Relaxed surfaces of PrRuO3 (Pnma)

Miller indices refer to the conventional cell with roughly a = 6.0 Å, b = 7.9 Å, c = 5.4 Å. A slab's termination, or an adsorbate's site, needn't be the most stable one. Unless it was free, the lattice is the bulk crystal's, which may come from another functional.

A (100) slab (36 O, 12 Pr and 12 Ru atoms), relaxed in r2SCAN with the first 24 atoms held:
60
Lattice="5.3288 0 0 0 7.7381 0 0 0 32.9315" pbc="T T F"
O 4.328 0.367 13.131
O 4.328 3.502 13.131
O 1.664 4.236 13.79
O 1.664 7.371 13.79
Pr 2.812 1.935 14.524
O 4.787 5.804 14.715
Ru 0 0 14.963
Ru 0 3.869 14.963
O 0.542 1.935 15.212
Pr 2.517 5.804 15.403
O 3.665 0.367 16.136
O 3.665 3.502 16.136
O 1.001 4.236 16.795
O 1.001 7.371 16.795
Pr 5.182 1.935 17.529
O 3.207 5.804 17.72
Ru 2.664 0 17.968
Ru 2.664 3.869 17.968
O 2.122 1.935 18.217
Pr 0.147 5.804 18.408
O 4.328 0.367 19.141
O 4.328 3.502 19.141
O 1.664 4.236 19.8
O 1.664 7.371 19.8
O 1.558 4.012 7.907
O 1.558 7.594 7.907
Pr 2.653 1.934 8.485
O 4.703 5.803 8.645
Ru 5.247 3.925 8.872
Ru 5.247 7.681 8.871
O 0.415 1.934 9.141
Pr 2.386 5.803 9.305
O 3.601 0.372 10.074
O 3.601 3.496 10.074
O 0.989 4.2 10.855
O 0.989 7.407 10.855
Pr 5.144 1.934 11.488
O 3.179 5.803 11.629
Ru 2.644 3.878 11.956
Ru 2.644 7.729 11.956
O 2.097 1.934 12.214
Pr 0.116 5.804 12.409
Pr 2.78 1.935 20.523
O 4.761 5.804 20.718
Ru 5.309 0.009 20.976
Ru 5.309 3.86 20.976
O 0.514 1.935 21.302
Pr 2.48 5.804 21.444
O 3.654 0.331 22.077
O 3.653 3.538 22.077
O 0.937 4.242 22.858
O 0.937 7.366 22.858
Pr 5.051 1.935 23.626
O 3.079 5.804 23.791
Ru 2.582 0.057 24.06
Ru 2.582 3.813 24.06
O 2.039 1.935 24.286
Pr 5.318 5.804 24.447
O 4.222 0.144 25.024
O 4.222 3.726 25.024
